Relaxed surfaces of Tl2Rh2O7 (Fd-3m)

Miller indices refer to the conventional cell with roughly a = 10.1 Å. A slab's termination, or an adsorbate's site, needn't be the most stable one. Unless it was free, the lattice is the bulk crystal's, which may come from another functional.

A (111) slab with O added as an adsorbate (O29Rh8Tl8, net moment 5.3 μB), relaxed in RPBE with the first 22 atoms held:
45
Lattice="7.3341 0 0 -3.6671 6.3515 0 0 0 24.8795" pbc="T T F"
O 1.834 1.505 6.019
O 0.387 4.011 6.019
O 3.281 4.011 6.019
O 5.501 1.059 6.114
Rh 1.834 3.176 6.89
Tl 3.73 0.036 7.012
Tl 7.271 0.036 7.012
Tl 5.501 3.103 7.012
O -1.834 5.293 7.597
O 0.332 2.309 8.044
O 3.336 2.309 8.044
O 1.834 4.91 8.044
O 4.021 0.205 9.523
O 6.98 0.205 9.523
O 5.501 2.767 9.523
Rh 0 2.117 9.982
Rh 3.667 2.117 9.982
Tl -1.834 5.293 9.982
Rh 1.834 5.293 9.982
O 1.834 1.468 10.441
O 0.354 4.03 10.441
O 3.313 4.03 10.441
O -0.355 1.91 11.938
O 4.027 1.909 11.926
O 1.836 5.705 11.938
O -1.842 5.298 12.313
Tl 0.038 4.212 12.848
Tl 1.753 1.078 13.019
Rh 5.505 1.056 12.977
Tl 3.61 4.294 13.019
O 1.804 3.193 13.748
O 3.98 0.177 13.966
O 5.504 2.817 13.966
O 6.962 0.215 14.062
O 1.872 0.673 15.586
O 4.02 4.394 15.586
O -0.35 4.436 15.733
Rh 3.744 0.015 15.867
Rh 5.526 3.102 15.867
Tl 1.815 3.187 16.149
Rh -3.641 6.337 16.104
O 4.101 1.867 16.297
O -0.378 1.919 16.415
O 1.816 5.72 16.415
O -3.147 6.051 17.793

A (111) slab with O added as an adsorbate (O29Rh8Tl8, net moment 5.1 μB), relaxed in RPBE with the first 22 atoms held:
45
Lattice="7.3341 0 0 -3.6671 6.3515 0 0 0 24.8795" pbc="T T F"
O -0.413 1.879 6.007
O 4.08 1.879 6.007
O 1.834 5.77 6.007
Tl 1.834 3.176 6.228
Rh 3.717 0.029 6.45
Rh 7.284 0.029 6.45
Rh 5.501 3.118 6.45
O 1.834 0.651 6.615
O -0.353 4.438 6.615
O 4.02 4.438 6.615
O 3.967 0.173 8.379
O 7.035 0.173 8.379
O 5.501 2.83 8.379
O 1.834 3.176 8.62
Tl 1.834 1.059 9.403
Rh 5.501 1.059 9.403
Tl 0 4.234 9.403
Tl 3.667 4.234 9.403
O -1.834 5.293 10.152
O -0.354 1.913 10.441
O 4.021 1.913 10.441
O 1.834 5.702 10.441
O 1.818 1.473 11.955
O 0.348 4.033 11.957
O 3.3 4.04 11.955
Rh -0.019 2.133 12.417
Rh 3.657 2.123 12.351
Tl -1.865 5.311 12.42
Rh 1.81 5.302 12.417
O 3.998 0.206 12.82
O 6.937 0.229 12.84
O 5.488 2.786 12.82
O 3.338 2.307 14.271
O 0.301 2.421 14.42
O 1.721 4.88 14.42
O -1.93 5.349 14.648
Tl 3.687 0.109 15.321
Tl 5.416 3.104 15.321
Tl 7.308 0.015 15.456
Rh 1.969 3.098 15.456
O 5.582 1.012 16.228
O 1.99 1.381 16.324
O 3.467 3.937 16.324
O -0.286 4.399 16.828
O 0.843 3.748 17.019
